Relaxed surfaces of GdSI (Pmmn)

Miller indices refer to the conventional cell with roughly a = 4.2 Å, b = 5.4 Å, c = 9.2 Å. A slab's termination, or an adsorbate's site, needn't be the most stable one. Unless it was free, the lattice is the bulk crystal's, which may come from another functional.

A (001) slab (8 Gd, 8 I and 8 S atoms), relaxed in r2SCAN+rVV10:
24
Lattice="6.842 0 0 -1.6078 6.6504 0 0 0 31.306" pbc="T T F"
I 1.71 0 7.688
I 4.328 3.325 7.688
Gd 3.019 1.663 9.906
Gd -1.206 4.988 9.906
S 5.131 0 10.42
S 0.907 3.325 10.42
S 1.71 0 11.685
S 4.328 3.325 11.685
Gd -0.402 1.663 12.2
Gd 2.215 4.988 12.2
I 5.131 0 14.414
I 0.907 3.325 14.414
I 1.71 0 16.892
I 4.328 3.325 16.892
Gd 3.019 1.663 19.106
Gd -1.206 4.988 19.106
S 5.131 0 19.621
S 0.907 3.325 19.621
S 1.71 0 20.886
S 4.328 3.325 20.886
Gd -0.402 1.663 21.4
Gd 2.215 4.988 21.4
I 5.131 0 23.618
I 0.907 3.325 23.618
